Relaxed structures: P63/mmc Ti2InN(0001) on Fm-3m Cu(111)

9 cells of Ti2InN(0001) on 13 of Cu(111), with [2-1-10] along [3-41]; the film is strained by −1.0% and −1.0% in the plane and +0.8% along its normal. The learned potential PET-MAD placed the film on the substrate, for up to three pairs of terminations. DFT then relaxed up to 6 Å on each side of the interface, with the rest of the substrate held and the rest of the film rigid, and the same atoms of each slab alone.

The interface (78 Cu, 18 In, 18 N and 36 Ti atoms), relaxed in r2SCAN+rVV10:
150
Lattice="-2.5239 8.7432 0 -6.3098 -6.5574 0 0 0 38.4" pbc="T T F"
Cu -6.309 -3.648 7.166
Cu -3.785 -3.648 7.166
Cu -7.571 -1.462 7.166
Cu -5.047 -1.462 7.166
Cu -2.523 -1.462 7.166
Cu -6.309 0.724 7.166
Cu -3.785 0.724 7.166
Cu -1.261 0.724 7.166
Cu -7.571 2.909 7.166
Cu -5.047 2.909 7.166
Cu -2.523 2.909 7.166
Cu -3.785 5.095 7.166
Cu -2.523 7.281 7.166
Cu -6.31 -5.106 9.193
Cu -5.048 -2.92 9.193
Cu -6.31 -0.734 9.193
Cu -3.786 -0.734 9.193
Cu -1.262 -0.734 9.193
Cu -7.572 1.452 9.193
Cu -5.048 1.452 9.193
Cu -2.524 1.452 9.193
Cu -6.31 3.638 9.193
Cu -3.786 3.638 9.193
Cu -1.262 3.638 9.193
Cu -5.048 5.823 9.193
Cu -2.524 5.823 9.193
Cu -5.043 -4.369 11.226
Cu -6.305 -2.184 11.226
Cu -3.781 -2.184 11.226
Cu -7.567 0.002 11.226
Cu -5.043 0.002 11.226
Cu -2.519 0.002 11.226
Cu -8.829 2.188 11.226
Cu -6.305 2.188 11.226
Cu -3.781 2.188 11.226
Cu -1.257 2.188 11.226
Cu -5.043 4.374 11.226
Cu -2.519 4.374 11.226
Cu -3.781 6.559 11.226
Cu -6.303 -3.628 13.307
Cu -3.783 -3.637 13.304
Cu -5.04 -1.454 13.304
Cu -2.512 -1.461 13.28
Cu -7.561 -1.434 13.286
Cu -6.322 0.729 13.267
Cu -3.776 0.726 13.253
Cu -1.251 0.733 13.269
Cu -7.586 2.924 13.282
Cu -5.057 2.924 13.254
Cu -2.511 2.938 13.255
Cu -3.779 5.124 13.267
Cu -2.525 7.297 13.276
Cu -5.044 1.437 15.237
Cu -3.811 3.689 15.245
Cu -3.708 -0.741 15.323
Cu -1.238 -0.712 15.337
Cu -7.59 1.454 15.331
Cu -2.499 1.501 15.251
Cu -6.37 3.609 15.329
Cu -1.265 3.744 15.338
Cu -2.526 5.875 15.343
Cu -6.352 -5.062 15.377
Cu -5.035 -2.901 15.392
Cu -6.266 -0.691 15.372
Cu -5.036 5.811 15.371
Cu -3.812 2.229 17.157
Cu -4.742 -0.028 17.388
Cu -2.299 0.235 17.381
Cu -6.249 1.912 17.361
Cu -8.721 2.189 17.449
Cu -1.37 2.487 17.411
Cu -5.256 4.19 17.401
Cu -2.804 4.487 17.392
Cu -5.167 -4.388 17.479
Cu -3.701 -2.241 17.473
Cu -6.24 -2.079 17.479
Cu -7.587 -0.094 17.452
Cu -3.825 6.673 17.457
Ti -4.981 -2.93 19.617
Ti -2.893 -0.786 19.603
Ti -5.857 -0.032 19.599
Ti -0.753 1.431 19.592
Ti -3.707 2.168 19.571
Ti -6.695 2.94 19.59
Ti -1.581 4.367 19.597
Ti -4.556 5.122 19.604
Ti -2.463 7.272 19.626
N -6.661 -3.419 20.738
N -4.572 -1.222 20.74
N -2.458 0.951 20.704
N -5.408 1.696 20.692
N -8.343 2.418 20.746
N -3.294 3.877 20.701
N -6.234 4.612 20.739
N -7.511 -0.499 20.753
N -4.143 6.797 20.757
Ti -1.203 -0.246 21.84
Ti -4.144 0.487 21.824
Ti -7.076 1.211 21.836
Ti -2.044 2.656 21.824
Ti -4.974 3.386 21.823
Ti -2.88 5.566 21.842
Ti -5.401 -4.627 21.851
Ti -3.303 -2.436 21.856
Ti -6.246 -1.712 21.853
In -4.979 -2.913 24.232
In -2.875 -0.727 24.232
In -5.82 0.002 24.232
In -0.772 1.459 24.232
In -3.717 2.188 24.232
In -6.661 2.916 24.232
In -1.613 4.373 24.232
In -4.558 5.102 24.232
In -2.455 7.288 24.232
Ti -5.401 -4.614 26.596
Ti -3.297 -2.428 26.596
Ti -6.242 -1.7 26.596
Ti -1.194 -0.242 26.596
Ti -4.139 0.486 26.596
Ti -7.083 1.215 26.596
Ti -2.036 2.672 26.596
Ti -4.98 3.401 26.596
Ti -2.877 5.586 26.596
N -6.663 -3.399 27.716
N -4.56 -1.213 27.716
N -7.504 -0.484 27.716
N -2.457 0.973 27.716
N -5.401 1.701 27.716
N -8.346 2.43 27.716
N -3.298 3.887 27.716
N -6.242 4.616 27.716
N -4.139 6.801 27.716
Ti -4.979 -2.914 28.838
Ti -2.876 -0.728 28.838
Ti -5.821 0 28.838
Ti -0.773 1.457 28.838
Ti -3.717 2.186 28.838
Ti -6.662 2.915 28.838
Ti -1.614 4.372 28.838
Ti -4.559 5.1 28.838
Ti -2.455 7.286 28.838
In -5.401 -4.614 31.296
In -3.297 -2.429 31.296
In -6.242 -1.7 31.296
In -1.194 -0.243 31.296
In -4.138 0.486 31.296
In -7.083 1.214 31.296
In -2.035 2.672 31.296
In -4.98 3.4 31.296
In -2.877 5.586 31.296

The strained slab of P63/mmc Ti2InN(0001) alone (18 In, 18 N and 36 Ti atoms), relaxed in r2SCAN+rVV10:
72
Lattice="-2.5239 8.7432 0 -6.3098 -6.5574 0 0 0 25.6" pbc="T T F"
Ti -4.969 -2.939 6.935
Ti -2.866 -0.753 6.935
Ti -5.81 -0.024 6.935
Ti -0.763 1.433 6.935
Ti -3.707 2.162 6.935
Ti -6.652 2.89 6.935
Ti -1.604 4.347 6.935
Ti -4.548 5.076 6.935
Ti -2.445 7.262 6.935
N -6.651 -3.42 8.049
N -4.547 -1.234 8.049
N -7.492 -0.505 8.049
N -2.444 0.952 8.049
N -5.389 1.68 8.049
N -8.333 2.409 8.049
N -3.285 3.866 8.049
N -6.23 4.595 8.049
N -4.127 6.78 8.05
Ti -5.388 -4.634 9.169
Ti -3.285 -2.448 9.17
Ti -6.23 -1.72 9.169
Ti -1.182 -0.263 9.17
Ti -4.127 0.466 9.169
Ti -7.071 1.195 9.169
Ti -2.023 2.652 9.169
Ti -4.968 3.381 9.169
Ti -2.865 5.566 9.169
In -4.966 -2.93 11.563
In -2.863 -0.744 11.563
In -5.808 -0.016 11.563
In -0.76 1.442 11.563
In -3.704 2.17 11.563
In -6.649 2.899 11.563
In -1.601 4.356 11.563
In -4.546 5.085 11.563
In -2.443 7.27 11.563
Ti -5.388 -4.631 13.926
Ti -3.285 -2.446 13.926
Ti -6.23 -1.717 13.926
Ti -1.182 -0.26 13.926
Ti -4.127 0.469 13.926
Ti -7.071 1.197 13.926
Ti -2.023 2.655 13.926
Ti -4.968 3.383 13.926
Ti -2.865 5.569 13.926
N -6.651 -3.416 15.046
N -4.548 -1.23 15.046
N -7.492 -0.502 15.046
N -2.444 0.955 15.046
N -5.389 1.684 15.046
N -8.333 2.413 15.046
N -3.285 3.87 15.046
N -6.23 4.598 15.046
N -4.127 6.784 15.046
Ti -4.967 -2.932 16.168
Ti -2.864 -0.746 16.168
Ti -5.808 -0.017 16.168
Ti -0.76 1.44 16.168
Ti -3.705 2.169 16.168
Ti -6.65 2.897 16.168
Ti -1.602 4.354 16.168
Ti -4.546 5.083 16.168
Ti -2.443 7.269 16.168
In -5.388 -4.632 18.627
In -3.285 -2.446 18.627
In -6.229 -1.717 18.627
In -1.182 -0.26 18.627
In -4.126 0.469 18.627
In -7.071 1.197 18.627
In -2.023 2.654 18.627
In -4.968 3.383 18.627
In -2.864 5.569 18.627
